Relaxed structures from a DFT study of the reaction O-H* + SiHCl3 → O-SiHCl2* + HCl (first ligand exchange) on amorphous InGaZnO4 with 6.9 OH per nm²

They can include metastable forms, forms that only their symmetry keeps from distorting, and reference structures, such as a clean host or a free molecule. Many lattices were held, and may come from another functional. Learned potentials proposed many of the starting structures, and made any amorphous part.

A slab (3 Cl, 12 Ga, 15 H, 12 In, 55 O, 1 Si and 12 Zn atoms), relaxed in r2SCAN+rVV10 with the first 49 atoms held:
110
Lattice="10.829 0 0 0.3179 10.7511 0 0 0 27.5" pbc="T T F"
H 6.159 1.301 6.038
H 9.985 6.903 6
O 6.706 1.677 6.732
H 1.832 8.44 6.737
O 10.09 6.826 6.95
O 8.868 9.608 7.05
H 6.772 5.285 7.134
O 2.513 8.651 7.381
H 3.297 10.146 7.561
Zn 3.717 7.121 7.902
Zn 6.086 3.032 8.03
O 6.423 4.947 7.963
O 2.601 5.678 8.016
In 7.698 0.346 8.124
Zn 0.766 6.134 8.088
Ga 9.493 8.29 8.071
O 3.888 10.652 8.162
O 5.386 7.717 8.442
O 4.489 2.702 9.114
O 0.259 7.92 9.051
O 1.716 3.176 9.243
Zn 1.709 9.127 9.236
Ga 4.83 9.322 9.173
O 7.258 2.042 9.269
In 2.622 1.39 9.402
H 9.552 5.044 9.396
O 10.501 5.272 9.447
O 8.415 7.617 9.45
O 6.345 10.305 9.376
In 3.377 4.463 9.578
In 6.727 6.307 9.645
O 9.246 10.39 9.787
O 0.994 0.127 9.881
O 3.435 8.628 10.243
In 5.629 1.426 10.6
O 8.09 4.944 10.619
O 4.987 5.459 10.582
Ga 10.218 0.599 10.681
O 9.913 2.411 10.734
Zn 8.079 2.971 10.749
In 10.23 7.105 10.838
In 7.68 9.351 10.783
In 0.573 3.853 10.89
O 3.678 0.929 11.12
O 2.184 5.177 11.183
Zn 4.381 7.154 11.381
O 6.286 7.765 11.385
O 6.467 2.804 11.964
Zn 2.419 8.978 11.968
O 0.553 8.515 11.891
O 6.575 0.063 11.983
O 1.544 2.356 12.124
O 10.403 5.532 12.211
Zn 5.664 4.57 12.297
O 9.966 0.346 12.536
Ga 8.679 4.972 12.453
O 8.746 8.318 12.505
Ga 2.909 1.194 12.88
O 3.317 7.322 12.91
Ga 7.079 7.534 13.077
Ga 10.276 9.341 13.123
O 8.907 3.28 13.201
O 7.165 5.709 13.22
In 2.311 5.428 13.278
O 3.051 10.101 13.337
In 10.767 2.184 13.47
In 6.587 1.289 13.589
O 4.261 4.602 13.67
O 4.481 1.646 13.876
Zn 4.091 8.619 14.167
O 6.007 8.437 14.275
O 1.641 1.332 14.474
O 1.045 4.063 14.538
O 1.26 6.634 14.746
Ga 4.755 3.245 14.78
O 10.767 9.602 14.89
O 7.49 0.027 15.026
O 6.63 2.959 14.993
Ga 8.427 3.403 15.031
H 1.795 7.332 15.192
Zn 1.863 10.3 15.211
O 9.175 5.033 15.41
O 9.757 2.148 15.473
Ga 7.022 9.234 15.593
Ga 0.244 5.371 15.728
O 2.83 8.651 15.698
Zn 9.251 0.349 15.794
O 8.274 7.963 15.931
In 1.577 2.577 16.122
O 3.682 3.184 16.318
Zn 10.246 8.452 16.39
H 3.17 8.571 16.596
Ga 8.55 6.286 16.66
O 1.485 0.677 17.042
H 4.179 2.78 17.05
O 10.371 6.665 17.005
O 5.937 9.68 17.05
O 0.919 4.262 17.178
O 10.03 10.131 17.434
H 5.831 0.616 17.47
H 0.707 0.452 17.575
O 7.396 5.335 17.642
H 0.445 4.32 18.013
Cl 6.038 1.772 18.07
H 6.749 5.856 18.127
H 9.379 10.087 18.143
Cl 4.586 7.228 18.191
Si 5.662 8.964 18.455
Cl 7.426 8.434 19.372
H 4.904 9.823 19.368

A slab (3 Cl, 12 Ga, 15 H, 12 In, 55 O, 1 Si and 12 Zn atoms), relaxed in r2SCAN+rVV10 with the first 49 atoms held:
110
Lattice="10.829 0 0 0.3179 10.7511 0 0 0 27.5" pbc="T T F"
H 6.159 1.301 6.038
H 9.985 6.903 6
O 6.706 1.677 6.732
H 1.832 8.44 6.737
O 10.09 6.826 6.95
O 8.868 9.608 7.05
H 6.772 5.285 7.134
O 2.513 8.651 7.381
H 3.297 10.146 7.561
Zn 3.717 7.121 7.902
Zn 6.086 3.032 8.03
O 6.423 4.947 7.963
O 2.601 5.678 8.016
In 7.698 0.346 8.124
Zn 0.766 6.134 8.088
Ga 9.493 8.29 8.071
O 3.888 10.652 8.162
O 5.386 7.717 8.442
O 4.489 2.702 9.114
O 0.259 7.92 9.051
O 1.716 3.176 9.243
Zn 1.709 9.127 9.236
Ga 4.83 9.322 9.173
O 7.258 2.042 9.269
In 2.622 1.39 9.402
H 9.552 5.044 9.396
O 10.501 5.272 9.447
O 8.415 7.617 9.45
O 6.345 10.305 9.376
In 3.377 4.463 9.578
In 6.727 6.307 9.645
O 9.246 10.39 9.787
O 0.994 0.127 9.881
O 3.435 8.628 10.243
In 5.629 1.426 10.6
O 8.09 4.944 10.619
O 4.987 5.459 10.582
Ga 10.218 0.599 10.681
O 9.913 2.411 10.734
Zn 8.079 2.971 10.749
In 10.23 7.105 10.838
In 7.68 9.351 10.783
In 0.573 3.853 10.89
O 3.678 0.929 11.12
O 2.184 5.177 11.183
Zn 4.381 7.154 11.381
O 6.286 7.765 11.385
O 6.467 2.804 11.964
Zn 2.419 8.978 11.968
O 0.551 8.517 11.89
O 6.58 0.066 11.975
O 1.549 2.358 12.128
O 10.395 5.526 12.21
Zn 5.649 4.568 12.298
O 9.969 0.348 12.538
Ga 8.674 4.961 12.455
O 8.746 8.312 12.512
Ga 2.917 1.187 12.888
O 3.317 7.308 12.908
Ga 7.08 7.518 13.06
Ga 10.281 9.343 13.13
O 8.89 3.275 13.223
O 7.157 5.697 13.218
In 2.305 5.417 13.284
O 3.063 10.093 13.338
In 10.774 2.191 13.479
In 6.63 1.31 13.565
O 4.258 4.578 13.678
O 4.508 1.627 13.879
Zn 4.08 8.59 14.183
O 6.014 8.426 14.262
O 1.652 1.33 14.477
O 1.015 4.061 14.534
O 1.248 6.628 14.737
Ga 4.755 3.225 14.795
O 10.781 9.593 14.895
O 7.566 0.013 14.952
O 6.632 2.911 15.062
Ga 8.428 3.41 15.06
H 1.782 7.326 15.186
Zn 1.882 10.297 15.23
O 9.134 5.057 15.445
O 9.769 2.161 15.486
Ga 7.045 9.243 15.532
Ga 0.219 5.381 15.728
O 2.82 8.632 15.699
Zn 9.301 0.349 15.79
In 1.572 2.58 16.129
O 8.259 8.039 16.076
O 3.677 3.155 16.321
Zn 10.268 8.476 16.436
H 5.761 0.499 16.522
H 3.229 8.516 16.569
Ga 8.537 6.316 16.725
O 5.844 10.314 16.675
O 1.499 0.675 17.035
O 10.371 6.68 17.004
H 4.131 2.739 17.079
O 0.895 4.266 17.159
O 10.064 10.165 17.449
H 0.745 0.441 17.598
Cl 5.162 7.921 17.749
O 7.395 5.436 17.772
H 0.535 4.382 18.043
H 6.706 6.013 18.122
H 9.394 10.134 18.142
Si 5.476 10.081 18.342
Cl 5.342 1.558 18.558
H 4.146 10.101 18.949
Cl 7.146 9.669 19.482

A slab (3 Cl, 12 Ga, 15 H, 12 In, 55 O, 1 Si and 12 Zn atoms), relaxed in r2SCAN+rVV10 with the first 49 atoms held:
110
Lattice="10.829 0 0 0.3179 10.7511 0 0 0 27.5" pbc="T T F"
H 6.159 1.301 6.038
H 9.985 6.903 6
O 6.706 1.677 6.732
H 1.832 8.44 6.737
O 10.09 6.826 6.95
O 8.868 9.608 7.05
H 6.772 5.285 7.134
O 2.513 8.651 7.381
H 3.297 10.146 7.561
Zn 3.717 7.121 7.902
Zn 6.086 3.032 8.03
O 6.423 4.947 7.963
O 2.601 5.678 8.016
In 7.698 0.346 8.124
Zn 0.766 6.134 8.088
Ga 9.493 8.29 8.071
O 3.888 10.652 8.162
O 5.386 7.717 8.442
O 4.489 2.702 9.114
O 0.259 7.92 9.051
O 1.716 3.176 9.243
Zn 1.709 9.127 9.236
Ga 4.83 9.322 9.173
O 7.258 2.042 9.269
In 2.622 1.39 9.402
H 9.552 5.044 9.396
O 10.501 5.272 9.447
O 8.415 7.617 9.45
O 6.345 10.305 9.376
In 3.377 4.463 9.578
In 6.727 6.307 9.645
O 9.246 10.39 9.787
O 0.994 0.127 9.881
O 3.435 8.628 10.243
In 5.629 1.426 10.6
O 8.09 4.944 10.619
O 4.987 5.459 10.582
Ga 10.218 0.599 10.681
O 9.913 2.411 10.734
Zn 8.079 2.971 10.749
In 10.23 7.105 10.838
In 7.68 9.351 10.783
In 0.573 3.853 10.89
O 3.678 0.929 11.12
O 2.184 5.177 11.183
Zn 4.381 7.154 11.381
O 6.286 7.765 11.385
O 6.467 2.804 11.964
Zn 2.419 8.978 11.968
O 0.551 8.517 11.89
O 6.581 0.069 11.977
O 1.548 2.357 12.125
O 10.397 5.527 12.209
Zn 5.66 4.571 12.293
O 9.966 0.348 12.537
Ga 8.675 4.967 12.455
O 8.746 8.315 12.508
Ga 2.91 1.187 12.885
O 3.315 7.312 12.906
Ga 7.08 7.528 13.067
Ga 10.279 9.341 13.128
O 8.892 3.277 13.218
O 7.162 5.704 13.221
In 2.309 5.417 13.281
O 3.057 10.098 13.335
In 10.768 2.188 13.469
In 6.605 1.297 13.579
O 4.269 4.597 13.674
O 4.489 1.637 13.889
O 6.004 8.455 14.247
Zn 4.072 8.595 14.184
O 1.648 1.333 14.477
O 1.002 4.063 14.526
O 1.258 6.631 14.731
Ga 4.756 3.233 14.786
O 10.768 9.601 14.893
O 7.519 0.019 14.995
O 6.63 2.927 15.051
Ga 8.428 3.411 15.052
H 1.787 7.337 15.177
Zn 1.868 10.303 15.235
O 9.152 5.045 15.445
O 9.768 2.157 15.488
Ga 7.027 9.221 15.556
Ga 0.23 5.389 15.721
O 2.801 8.637 15.691
Zn 9.272 0.348 15.792
O 8.271 7.996 15.991
In 1.518 2.571 16.126
O 3.657 3.123 16.299
Zn 10.259 8.471 16.423
H 3.221 8.507 16.554
Ga 8.542 6.305 16.716
H 5.815 0.392 16.793
O 5.914 10.193 16.852
O 1.436 0.675 17.035
H 3.852 3.737 17.017
O 10.377 6.677 17.002
O 0.979 4.307 17.169
O 10.03 10.15 17.444
Cl 5.16 7.685 17.545
H 0.676 0.434 17.587
O 7.436 5.394 17.774
H 0.538 4.394 18.02
H 6.724 5.957 18.104
H 9.372 10.1 18.149
Si 5.662 9.758 18.508
Cl 5.657 1.074 19.061
H 4.373 9.643 19.188
Cl 7.366 8.986 19.394

A slab (3 Cl, 12 Ga, 15 H, 12 In, 55 O, 1 Si and 12 Zn atoms), relaxed in r2SCAN+rVV10 with the first 49 atoms held:
110
Lattice="10.829 0 0 0.3179 10.7511 0 0 0 27.5" pbc="T T F"
H 6.159 1.301 6.038
H 9.985 6.903 6
O 6.706 1.677 6.732
H 1.832 8.44 6.737
O 10.09 6.826 6.95
O 8.868 9.608 7.05
H 6.772 5.285 7.134
O 2.513 8.651 7.381
H 3.297 10.146 7.561
Zn 3.717 7.121 7.902
Zn 6.086 3.032 8.03
O 6.423 4.947 7.963
O 2.601 5.678 8.016
In 7.698 0.346 8.124
Zn 0.766 6.134 8.088
Ga 9.493 8.29 8.071
O 3.888 10.652 8.162
O 5.386 7.717 8.442
O 4.489 2.702 9.114
O 0.259 7.92 9.051
O 1.716 3.176 9.243
Zn 1.709 9.127 9.236
Ga 4.83 9.322 9.173
O 7.258 2.042 9.269
In 2.622 1.39 9.402
H 9.552 5.044 9.396
O 10.501 5.272 9.447
O 8.415 7.617 9.45
O 6.345 10.305 9.376
In 3.377 4.463 9.578
In 6.727 6.307 9.645
O 9.246 10.39 9.787
O 0.994 0.127 9.881
O 3.435 8.628 10.243
In 5.629 1.426 10.6
O 8.09 4.944 10.619
O 4.987 5.459 10.582
Ga 10.218 0.599 10.681
O 9.913 2.411 10.734
Zn 8.079 2.971 10.749
In 10.23 7.105 10.838
In 7.68 9.351 10.783
In 0.573 3.853 10.89
O 3.678 0.929 11.12
O 2.184 5.177 11.183
Zn 4.381 7.154 11.381
O 6.286 7.765 11.385
O 6.467 2.804 11.964
Zn 2.419 8.978 11.968
O 0.556 8.511 11.891
O 6.58 0.07 11.981
O 1.541 2.359 12.124
O 10.405 5.534 12.215
Zn 5.666 4.572 12.296
Ga 8.681 4.973 12.447
O 9.959 0.343 12.535
O 8.756 8.307 12.492
Ga 2.898 1.193 12.876
O 3.308 7.326 12.906
Ga 7.087 7.53 13.071
Ga 10.277 9.336 13.118
O 8.9 3.284 13.205
O 7.174 5.703 13.222
In 2.31 5.437 13.284
O 3.045 10.108 13.328
In 10.754 2.183 13.457
In 6.563 1.274 13.603
O 4.268 4.616 13.677
O 4.459 1.652 13.895
O 6.008 8.421 14.234
Zn 4.094 8.623 14.174
O 1.624 1.331 14.47
O 0.985 4.08 14.528
Ga 4.743 3.246 14.784
O 1.329 6.628 14.82
O 10.764 9.601 14.885
O 7.444 0.02 15.05
O 6.616 2.949 15.032
Ga 8.416 3.403 15.027
Zn 1.872 10.295 15.212
H 1.858 7.312 15.29
O 9.747 2.146 15.479
O 9.145 5.028 15.46
Ga 6.902 9.245 15.64
Ga 0.227 5.396 15.741
O 2.885 8.697 15.743
Zn 9.22 0.333 15.75
O 8.228 8.024 15.987
In 1.491 2.573 16.109
O 3.63 3.165 16.303
Zn 10.214 8.475 16.392
H 3.436 8.848 16.525
Ga 8.506 6.327 16.656
O 5.559 9.524 16.847
H 3.718 3.913 16.906
O 1.414 0.697 17.049
O 10.338 6.685 17.001
H 5.472 10.454 17.083
O 0.98 4.312 17.187
O 10.019 10.163 17.431
H 0.61 0.451 17.535
O 7.308 5.483 17.689
H 0.5 4.375 18.019
H 6.667 6.086 18.077
H 9.355 10.126 18.127
Cl 4.129 6.711 18.173
Cl 3.522 9.78 19.3
Si 4.526 8.061 19.652
Cl 6.533 8.353 19.794
H 4.066 7.489 20.921

A slab (3 Cl, 12 Ga, 15 H, 12 In, 55 O, 1 Si and 12 Zn atoms), relaxed in r2SCAN+rVV10 with the first 49 atoms held:
110
Lattice="10.829 0 0 0.3179 10.7511 0 0 0 27.5" pbc="T T F"
H 6.159 1.301 6.038
H 9.985 6.903 6
O 6.706 1.677 6.732
H 1.831 8.44 6.737
O 10.09 6.826 6.95
O 8.868 9.608 7.05
H 6.772 5.285 7.134
O 2.513 8.651 7.381
H 3.297 10.146 7.561
Zn 3.717 7.121 7.902
Zn 6.086 3.032 8.03
O 6.423 4.947 7.963
O 2.601 5.678 8.016
In 7.698 0.346 8.124
Zn 0.766 6.134 8.088
Ga 9.493 8.29 8.071
O 3.888 10.652 8.162
O 5.386 7.717 8.442
O 4.489 2.702 9.114
O 0.259 7.92 9.051
O 1.716 3.176 9.243
Zn 1.709 9.127 9.236
Ga 4.83 9.322 9.173
O 7.258 2.042 9.269
In 2.622 1.39 9.402
H 9.552 5.044 9.396
O 10.501 5.272 9.447
O 6.345 10.305 9.376
O 8.415 7.617 9.45
In 3.377 4.463 9.578
In 6.727 6.307 9.645
O 9.246 10.389 9.787
O 0.994 0.127 9.881
O 3.435 8.629 10.243
In 5.629 1.426 10.6
O 8.09 4.944 10.619
O 4.987 5.459 10.582
Ga 10.218 0.599 10.681
O 9.913 2.411 10.734
Zn 8.079 2.971 10.749
In 10.23 7.105 10.838
In 7.68 9.351 10.783
In 0.573 3.853 10.89
O 3.678 0.929 11.12
O 2.184 5.177 11.183
Zn 4.381 7.154 11.381
O 6.287 7.765 11.385
O 6.467 2.804 11.964
Zn 2.419 8.977 11.968
O 0.568 8.507 11.88
O 6.593 0.075 11.977
O 1.54 2.365 12.125
O 10.396 5.536 12.222
Zn 5.651 4.565 12.302
Ga 8.668 4.971 12.446
O 8.769 8.317 12.444
O 9.954 0.357 12.53
Ga 2.902 1.197 12.873
O 3.307 7.308 12.915
Ga 7.118 7.54 13.09
Ga 10.277 9.346 13.081
O 8.903 3.306 13.248
O 7.166 5.709 13.23
In 2.288 5.414 13.288
O 3.054 10.098 13.334
In 10.761 2.194 13.472
In 6.557 1.276 13.595
O 4.222 4.548 13.643
O 4.468 1.632 13.87
O 6.023 8.523 14.206
Zn 4.11 8.604 14.153
O 1.643 1.339 14.462
O 0.939 4.049 14.55
Ga 4.716 3.219 14.8
O 10.83 9.633 14.823
O 1.345 6.566 14.873
O 6.596 2.929 15.033
O 7.483 0.064 15.062
Ga 8.396 3.346 15.064
Zn 1.92 10.292 15.179
H 1.905 7.251 15.305
O 8.421 7.886 15.419
O 9.76 2.122 15.487
Ga 7.117 9.195 15.532
O 9.098 4.922 15.671
O 2.906 8.658 15.733
Zn 9.28 0.319 15.771
Ga 0.242 5.313 15.819
In 1.527 2.525 16.141
Zn 10.393 8.412 16.22
O 3.64 2.979 16.3
Cl 5.079 5.956 16.326
Ga 8.576 6.436 16.55
H 3.32 8.688 16.602
O 1.423 0.606 17.009
O 10.378 6.7 16.991
H 3.864 3.492 17.104
O 6.369 9.054 17.216
O 0.845 4.172 17.266
O 9.989 10.002 17.359
H 0.663 0.355 17.553
H 6.235 9.883 17.685
H 6.953 7.688 17.775
H 1.435 4.564 17.924
O 7.28 6.729 17.879
H 9.356 9.924 18.079
Si 5.825 5.705 18.273
Cl 7.056 4.043 18.436
Cl 3.981 4.55 18.915
H 5.504 6.655 19.346

A slab (3 Cl, 12 Ga, 15 H, 12 In, 55 O, 1 Si and 12 Zn atoms), relaxed in r2SCAN+rVV10 with the first 49 atoms held:
110
Lattice="10.829 0 0 0.3179 10.7511 0 0 0 27.5" pbc="T T F"
H 6.159 1.301 6.038
H 9.985 6.903 6
O 6.706 1.677 6.732
H 1.831 8.44 6.737
O 10.09 6.826 6.95
O 8.868 9.608 7.05
H 6.772 5.285 7.134
O 2.513 8.651 7.381
H 3.297 10.146 7.561
Zn 3.717 7.121 7.902
Zn 6.086 3.032 8.03
O 6.423 4.947 7.963
O 2.601 5.678 8.016
In 7.698 0.346 8.124
Zn 0.766 6.134 8.088
Ga 9.493 8.29 8.071
O 3.888 10.652 8.162
O 5.386 7.717 8.442
O 4.489 2.702 9.114
O 0.259 7.92 9.051
O 1.716 3.176 9.243
Zn 1.709 9.127 9.236
Ga 4.83 9.322 9.173
O 7.258 2.042 9.269
In 2.622 1.39 9.402
H 9.552 5.044 9.396
O 10.501 5.272 9.447
O 6.345 10.305 9.376
O 8.415 7.617 9.45
In 3.377 4.463 9.578
In 6.727 6.307 9.645
O 9.246 10.389 9.787
O 0.994 0.127 9.881
O 3.435 8.629 10.243
In 5.629 1.426 10.6
O 8.09 4.944 10.619
O 4.987 5.459 10.582
Ga 10.218 0.599 10.681
O 9.913 2.411 10.734
Zn 8.079 2.971 10.749
In 10.23 7.105 10.838
In 7.68 9.351 10.783
In 0.573 3.853 10.89
O 3.678 0.929 11.12
O 2.184 5.177 11.183
Zn 4.381 7.154 11.381
O 6.287 7.765 11.385
O 6.467 2.804 11.964
Zn 2.419 8.977 11.968
O 0.568 8.508 11.879
O 6.582 0.071 11.97
O 1.544 2.367 12.126
O 10.395 5.537 12.222
Zn 5.651 4.566 12.3
Ga 8.666 4.974 12.444
O 8.768 8.318 12.439
O 9.959 0.357 12.527
Ga 2.906 1.193 12.874
O 3.31 7.305 12.918
Ga 7.121 7.544 13.101
Ga 10.274 9.346 13.079
O 8.902 3.31 13.246
O 7.164 5.71 13.231
In 2.289 5.408 13.289
O 3.062 10.091 13.338
In 10.763 2.189 13.467
In 6.56 1.274 13.587
O 4.224 4.544 13.642
O 4.473 1.621 13.873
O 6.028 8.531 14.232
Zn 4.115 8.594 14.158
O 1.65 1.336 14.46
O 0.922 4.043 14.55
Ga 4.712 3.211 14.797
O 10.842 9.619 14.816
O 1.36 6.544 14.882
O 7.541 0.048 14.987
O 6.594 2.915 15.051
Ga 8.396 3.327 15.056
Zn 1.917 10.284 15.165
H 1.907 7.249 15.299
O 8.428 7.841 15.363
O 9.773 2.114 15.478
Ga 7.178 9.199 15.518
O 9.081 4.87 15.745
O 2.9 8.65 15.733
Zn 9.302 0.318 15.787
Ga 0.243 5.302 15.832
In 1.51 2.52 16.139
Zn 10.389 8.407 16.213
O 3.622 2.993 16.287
Cl 5.146 5.949 16.294
Ga 8.568 6.428 16.54
H 3.247 8.63 16.632
O 1.389 0.596 16.995
O 10.373 6.695 16.976
H 3.832 3.536 17.079
O 0.855 4.168 17.277
O 6.791 9.133 17.321
O 9.913 9.966 17.357
H 0.675 0.355 17.601
H 6.061 9.638 17.691
H 7.062 7.712 17.801
H 1.477 4.557 17.909
O 7.302 6.713 17.9
H 9.151 9.845 17.936
Si 5.791 5.79 18.292
H 6.593 4.615 18.658
Cl 3.924 4.59 18.853
Cl 5.193 7.307 19.569

A slab (3 Cl, 12 Ga, 15 H, 12 In, 55 O, 1 Si and 12 Zn atoms), relaxed in r2SCAN+rVV10 with the first 49 atoms held:
110
Lattice="10.829 0 0 0.3179 10.7511 0 0 0 27.5" pbc="T T F"
H 6.159 1.301 6.038
H 9.985 6.903 6
O 6.706 1.677 6.732
H 1.831 8.44 6.737
O 10.09 6.826 6.95
O 8.868 9.608 7.05
H 6.772 5.285 7.134
O 2.513 8.651 7.381
H 3.297 10.146 7.561
Zn 3.717 7.121 7.902
Zn 6.086 3.032 8.03
O 6.423 4.947 7.963
O 2.601 5.678 8.016
In 7.698 0.346 8.124
Zn 0.766 6.134 8.088
Ga 9.493 8.29 8.071
O 3.888 10.652 8.162
O 5.386 7.717 8.442
O 4.489 2.702 9.114
O 0.259 7.92 9.051
O 1.716 3.176 9.243
Zn 1.709 9.127 9.236
Ga 4.83 9.322 9.173
O 7.258 2.042 9.269
In 2.622 1.39 9.402
H 9.552 5.044 9.396
O 10.501 5.272 9.447
O 6.345 10.305 9.376
O 8.415 7.617 9.45
In 3.377 4.463 9.578
In 6.727 6.307 9.645
O 9.246 10.389 9.787
O 0.994 0.127 9.881
O 3.435 8.629 10.243
In 5.629 1.426 10.6
O 8.09 4.944 10.619
O 4.987 5.459 10.582
Ga 10.218 0.599 10.681
O 9.913 2.411 10.734
Zn 8.079 2.971 10.749
In 10.23 7.105 10.838
In 7.68 9.351 10.783
In 0.573 3.853 10.89
O 3.678 0.929 11.12
O 2.184 5.177 11.183
Zn 4.381 7.154 11.381
O 6.287 7.765 11.385
O 6.467 2.804 11.964
Zn 2.419 8.977 11.968
O 0.567 8.507 11.88
O 6.592 0.074 11.978
O 1.54 2.365 12.124
O 10.397 5.536 12.223
Zn 5.652 4.565 12.3
Ga 8.668 4.971 12.447
O 8.769 8.317 12.444
O 9.954 0.357 12.529
Ga 2.901 1.197 12.873
O 3.306 7.309 12.914
Ga 7.118 7.54 13.091
Ga 10.277 9.346 13.08
O 8.902 3.305 13.246
O 7.166 5.709 13.23
In 2.288 5.414 13.288
O 3.053 10.099 13.334
In 10.759 2.192 13.471
In 6.554 1.274 13.596
O 4.222 4.549 13.64
O 4.466 1.632 13.872
O 6.02 8.523 14.206
Zn 4.107 8.604 14.154
O 1.641 1.339 14.461
O 0.935 4.048 14.549
Ga 4.714 3.222 14.799
O 10.828 9.633 14.823
O 1.347 6.563 14.875
O 6.594 2.93 15.033
O 7.481 0.062 15.067
Ga 8.394 3.343 15.061
Zn 1.919 10.292 15.178
H 1.906 7.25 15.307
O 8.42 7.881 15.411
O 9.758 2.119 15.486
Ga 7.117 9.192 15.532
O 9.099 4.918 15.668
O 2.903 8.658 15.734
Zn 9.278 0.318 15.778
Ga 0.243 5.311 15.82
In 1.522 2.525 16.14
Zn 10.39 8.409 16.216
O 3.63 2.997 16.295
Cl 5.059 5.974 16.326
Ga 8.573 6.431 16.544
H 3.317 8.688 16.603
O 1.419 0.607 17.008
O 10.375 6.698 16.989
H 3.847 3.522 17.094
O 6.375 9.041 17.219
O 0.838 4.168 17.269
O 9.987 9.995 17.361
H 0.665 0.356 17.559
H 6.284 9.864 17.708
H 6.95 7.683 17.764
H 1.426 4.561 17.928
O 7.274 6.72 17.87
H 9.359 9.911 18.083
Si 5.815 5.708 18.267
Cl 7.03 4.034 18.423
Cl 3.964 4.561 18.913
H 5.504 6.655 19.346

A slab (3 Cl, 12 Ga, 15 H, 12 In, 55 O, 1 Si and 12 Zn atoms), relaxed in r2SCAN+rVV10 with the first 49 atoms held:
110
Lattice="10.829 0 0 0.3179 10.7511 0 0 0 27.5" pbc="T T F"
H 6.159 1.301 6.038
H 9.985 6.903 6
O 6.706 1.677 6.732
H 1.832 8.44 6.737
O 10.09 6.826 6.95
O 8.868 9.608 7.05
H 6.772 5.285 7.134
O 2.513 8.651 7.381
H 3.297 10.146 7.561
Zn 3.717 7.121 7.902
Zn 6.086 3.032 8.03
O 6.423 4.947 7.963
O 2.601 5.678 8.016
In 7.698 0.346 8.124
Zn 0.766 6.134 8.088
Ga 9.493 8.29 8.071
O 3.888 10.652 8.162
O 5.386 7.717 8.442
O 4.489 2.702 9.114
O 0.259 7.92 9.051
O 1.716 3.176 9.243
Zn 1.709 9.127 9.236
Ga 4.83 9.322 9.173
O 7.258 2.042 9.269
In 2.622 1.39 9.402
H 9.552 5.044 9.396
O 10.501 5.272 9.447
O 8.415 7.617 9.45
O 6.345 10.305 9.376
In 3.377 4.463 9.578
In 6.727 6.307 9.645
O 9.246 10.39 9.787
O 0.994 0.127 9.881
O 3.435 8.628 10.243
In 5.629 1.426 10.6
O 8.09 4.944 10.619
O 4.987 5.459 10.582
Ga 10.218 0.599 10.681
O 9.913 2.411 10.734
Zn 8.079 2.971 10.749
In 10.23 7.105 10.838
In 7.68 9.351 10.783
In 0.573 3.853 10.89
O 3.678 0.929 11.12
O 2.184 5.177 11.183
Zn 4.381 7.154 11.381
O 6.286 7.765 11.385
O 6.467 2.804 11.964
Zn 2.419 8.978 11.968
O 0.567 8.509 11.879
O 6.59 0.074 11.981
O 1.539 2.364 12.125
O 10.396 5.532 12.22
Zn 5.651 4.565 12.308
Ga 8.668 4.968 12.448
O 8.769 8.316 12.442
O 9.952 0.355 12.53
Ga 2.9 1.198 12.874
O 3.308 7.311 12.912
Ga 7.118 7.54 13.091
Ga 10.277 9.343 13.083
O 8.899 3.295 13.24
O 7.166 5.708 13.228
In 2.297 5.416 13.283
O 3.051 10.1 13.336
In 10.757 2.189 13.466
In 6.549 1.283 13.595
O 4.229 4.561 13.657
O 4.462 1.643 13.871
O 6.016 8.51 14.212
Zn 4.105 8.606 14.154
O 1.631 1.338 14.463
O 0.966 4.058 14.545
Ga 4.706 3.225 14.816
O 1.303 6.61 14.814
O 10.823 9.641 14.827
O 6.592 2.936 15.036
O 7.468 0.07 15.069
Ga 8.391 3.355 15.058
Zn 1.916 10.294 15.183
H 1.878 7.269 15.268
O 8.422 7.901 15.4
O 9.756 2.133 15.495
Ga 7.107 9.197 15.533
O 9.106 4.957 15.584
O 2.897 8.657 15.732
Zn 9.269 0.325 15.766
Ga 0.242 5.342 15.771
In 1.495 2.528 16.14
Zn 10.384 8.418 16.226
O 3.602 2.983 16.295
Cl 5.092 5.858 16.466
Ga 8.573 6.439 16.514
H 3.308 8.672 16.604
O 1.392 0.617 17.02
O 10.369 6.696 16.982
H 3.86 3.443 17.12
O 0.932 4.251 17.202
O 6.353 9.03 17.212
O 9.976 10.011 17.362
H 0.621 0.355 17.545
H 6.264 9.848 17.71
H 6.935 7.66 17.763
O 7.321 6.725 17.878
H 0.555 4.353 18.08
H 9.337 9.926 18.075
Si 5.998 5.56 18.348
Cl 7.454 4.048 18.361
Cl 4.413 4.173 19.03
H 5.679 6.449 19.474
